Relaxed structures from a DFT study of these cases:
- C in place of one Zr atom 1.1 Å below the Si-terminated ZrSi2(021) surface; axes c < a < b
- C in place of one Zr atom 4.3 Å below the Si-terminated ZrSi2(021) surface; axes c < a < b
- C in place of one Zr atom 4.6 Å below the Si-terminated ZrSi2(021) surface; axes c < a < b

They can include metastable forms, forms that only their symmetry keeps from distorting, and reference structures, such as a clean host or a free molecule. Many lattices were held, and may come from another functional. Learned potentials proposed many of the starting structures, and made any amorphous part.

A slab (1 C, 32 Si and 15 Zr atoms), relaxed in rev-vdW-DF2 with the first 16 atoms held:
48
Lattice="8.4584 0 0 -1.6152 7.2137 0 0 0 25.7" pbc="T T F"
Si 7.926 1.775 5.5
Si 7.119 5.381 5.5
Si 4.59 1.028 5.852
Si 3.782 4.634 5.852
Zr 1.922 0.43 6.544
Zr 1.115 4.037 6.544
Zr 6.049 3.248 6.8
Zr 5.241 6.855 6.8
Si 3.381 2.651 7.493
Si 2.574 6.258 7.493
Si 0.045 1.904 7.844
Si -0.763 5.511 7.844
Si 6.331 1.417 8.789
Si 5.524 5.024 8.789
Si 2.995 0.67 9.141
Si 2.187 4.277 9.141
Zr 0.328 0.07 9.835
Zr -0.489 3.682 9.835
Zr 4.463 2.893 10.139
Zr 3.653 6.499 10.133
Si 1.79 2.297 10.796
Si 0.985 5.904 10.802
Si 6.907 1.551 11.143
Si 6.094 5.15 11.144
Si 4.756 1.058 12.115
Si 3.949 4.684 12.128
Si 1.398 0.313 12.443
Si 0.586 3.924 12.448
Zr 5.582 6.943 13.118
Zr 6.378 3.315 13.159
Zr 2.876 2.541 13.405
Zr 2.073 6.152 13.433
Si 0.223 1.948 14.125
Si -0.599 5.551 14.087
Si 5.282 1.153 14.469
Si 4.483 4.835 14.473
Si 3.029 0.781 15.417
Si 2.27 4.212 15.418
Si 6.64 7.164 15.771
Si 7.493 3.573 15.874
Zr 4.706 2.959 16.405
Zr 3.945 6.587 16.459
Zr 0.518 5.808 16.707
Si 7.081 1.581 17.15
Si 6.315 5.243 17.26
Si 3.28 0.866 17.839
Si 2.55 4.284 17.833
C 3.131 2.621 17.992

A slab (1 C, 32 Si and 15 Zr atoms), relaxed in rev-vdW-DF2 with the first 16 atoms held:
48
Lattice="8.4584 0 0 -1.6152 7.2137 0 0 0 25.7" pbc="T T F"
Si 7.926 1.775 5.5
Si 7.119 5.381 5.5
Si 4.59 1.028 5.852
Si 3.782 4.634 5.852
Zr 1.922 0.43 6.544
Zr 1.115 4.037 6.544
Zr 6.049 3.248 6.8
Zr 5.241 6.855 6.8
Si 3.381 2.651 7.493
Si 2.574 6.258 7.493
Si 0.045 1.904 7.844
Si -0.763 5.511 7.844
Si 6.331 1.417 8.789
Si 5.524 5.024 8.789
Si 2.995 0.67 9.141
Si 2.187 4.277 9.141
Zr 0.323 0.067 9.834
Zr -0.485 3.681 9.841
Zr 4.459 2.893 10.152
Zr 3.646 6.501 10.151
Si 1.8 2.298 10.779
Si 0.999 5.901 10.811
Si 6.898 1.535 11.132
Si 6.085 5.153 11.144
Si 4.737 1.056 12.127
Si 3.925 4.693 12.137
Si 1.401 0.3 12.406
Si 0.605 3.934 12.442
Zr 6.373 3.301 13.121
Zr 5.567 6.929 13.143
Zr 2.873 2.547 13.374
Zr 2.038 6.168 13.501
Si 0.212 1.927 14.015
Si -0.591 5.511 14.047
Si 5.19 1.171 14.467
Si 4.499 4.785 14.495
Si 2.223 0.901 15.414
Si 7.469 3.591 15.686
Si 2.564 4.248 15.811
Si 6.684 7.14 15.753
Zr 4.907 2.916 16.412
Zr 4.059 6.653 16.422
Zr 0.508 5.734 16.641
C 2.544 2.373 16.7
Si 7.353 1.662 17.218
Si 6.373 5.188 17.289
Si 0.866 3.091 17.408
Si 3.416 0.818 17.542

A slab (1 C, 32 Si and 15 Zr atoms), relaxed in rev-vdW-DF2 with the first 16 atoms held:
48
Lattice="8.4584 0 0 -1.6152 7.2137 0 0 0 25.7" pbc="T T F"
Si 7.926 1.775 5.5
Si 7.119 5.381 5.5
Si 4.59 1.028 5.852
Si 3.782 4.634 5.852
Zr 1.922 0.43 6.544
Zr 1.115 4.037 6.544
Zr 6.049 3.248 6.8
Zr 5.241 6.855 6.8
Si 3.381 2.651 7.493
Si 2.574 6.258 7.493
Si 0.045 1.904 7.844
Si -0.763 5.511 7.844
Si 6.331 1.417 8.789
Si 5.524 5.024 8.789
Si 2.995 0.67 9.141
Si 2.187 4.277 9.141
Zr 0.331 0.076 9.849
Zr -0.481 3.678 9.842
Zr 4.462 2.895 10.146
Zr 3.65 6.498 10.15
Si 1.804 2.302 10.798
Si 0.993 5.9 10.79
Si 6.881 1.534 11.129
Si 6.088 5.153 11.132
Si 4.71 1.063 12.115
Si 3.954 4.668 12.128
Si 1.405 0.326 12.444
Si 0.593 3.929 12.457
Zr 6.399 3.318 13.11
Zr 5.588 6.935 13.129
Zr 2.07 6.114 13.423
Zr 2.852 2.565 13.475
Si 0.21 1.903 14.052
Si -0.595 5.569 14.08
Si 5.352 1.21 14.437
Si 4.583 4.839 14.506
Si 3.204 0.61 15.373
Si 2.554 4.487 15.629
Si 7.242 3.7 15.686
Si 6.657 7.173 15.82
Si 1.709 2.349 16.267
Zr 4.724 2.91 16.401
Zr 4.002 6.717 16.424
Zr 0.355 5.65 16.708
C 0.157 3.167 16.95
Si 7.243 1.843 17.243
Si 6.176 5.2 17.307
Si 3.15 0.889 17.704

A slab (1 C, 32 Si and 15 Zr atoms), relaxed in rev-vdW-DF2 with the first 16 atoms held:
48
Lattice="8.4584 0 0 -1.6152 7.2137 0 0 0 25.7" pbc="T T F"
Si 7.926 1.775 5.5
Si 7.119 5.381 5.5
Si 4.59 1.028 5.852
Si 3.782 4.634 5.852
Zr 1.922 0.43 6.544
Zr 1.115 4.037 6.544
Zr 6.049 3.248 6.8
Zr 5.241 6.855 6.8
Si 3.381 2.651 7.493
Si 2.574 6.258 7.493
Si 0.045 1.904 7.844
Si -0.763 5.511 7.844
Si 6.331 1.417 8.789
Si 5.524 5.024 8.789
Si 2.995 0.67 9.141
Si 2.187 4.277 9.141
Zr 0.32 0.075 9.828
Zr -0.496 3.676 9.831
Zr 4.474 2.895 10.114
Zr 3.648 6.499 10.178
Si 0.983 5.905 10.771
Si 1.823 2.305 10.899
Si 6.844 1.52 11.135
Si 6.034 5.153 11.142
Si 4.62 1.184 12.179
Si 3.874 4.503 12.18
Si 1.426 0.262 12.39
Si 0.618 3.978 12.386
Zr 6.456 3.329 13.099
Zr 5.59 6.948 13.159
Zr 2.081 6.148 13.398
Si 0.266 1.957 13.949
Si -0.592 5.553 14.053
Si 5.325 1.265 14.474
Si 4.57 4.743 14.47
C 1.848 2.304 14.839
Si 3.071 0.924 15.187
Si 2.37 4.078 15.179
Si 7.455 3.576 15.81
Si 6.643 7.154 15.828
Zr 3.981 6.57 16.401
Zr 4.792 2.979 16.547
Zr 0.561 5.799 16.584
Zr 1.274 2.183 16.956
Si 7.104 1.579 17.255
Si 6.386 5.218 17.27
Si 3.469 0.754 17.577
Si 2.658 4.403 17.578

A slab (1 C, 32 Si and 15 Zr atoms), relaxed in rev-vdW-DF2 with the first 16 atoms held:
48
Lattice="8.4584 0 0 -1.6152 7.2137 0 0 0 25.7" pbc="T T F"
Si 7.926 1.775 5.5
Si 7.119 5.381 5.5
Si 4.59 1.028 5.852
Si 3.782 4.634 5.852
Zr 1.922 0.43 6.544
Zr 1.115 4.037 6.544
Zr 6.049 3.248 6.8
Zr 5.241 6.855 6.8
Si 3.381 2.651 7.493
Si 2.574 6.258 7.493
Si 0.045 1.904 7.844
Si -0.763 5.511 7.844
Si 6.331 1.417 8.789
Si 5.524 5.024 8.789
Si 2.995 0.67 9.141
Si 2.187 4.277 9.141
Zr 0.284 0.065 9.842
Zr -0.483 3.679 9.794
Zr 4.469 2.892 10.116
Zr 3.648 6.5 10.146
Si 1.782 2.295 10.762
Si 0.973 5.895 10.76
Si 6.888 1.671 11.217
Si 6.142 5.031 11.218
Si 4.767 1.112 12.131
Si 3.986 4.641 12.122
Si 1.388 0.307 12.416
Si 0.458 3.9 12.431
Zr 5.531 6.921 13.064
Zr 2.8 2.528 13.367
Zr 2.032 6.133 13.353
Si 0.166 1.896 13.971
Si -0.661 5.563 13.956
Si 5.478 1.373 14.445
Si 4.725 4.712 14.446
C 5.69 3.174 14.822
Si 3.275 0.756 15.372
Si 2.469 4.326 15.37
Si 6.554 7.165 15.747
Si 7.329 3.539 15.765
Zr 3.881 6.559 16.396
Zr 0.413 5.773 16.495
Zr 1.202 2.174 16.556
Zr 4.635 2.943 16.784
Si 7.116 1.521 17.342
Si 6.294 5.277 17.332
Si 3.286 0.681 17.73
Si 2.447 4.398 17.729
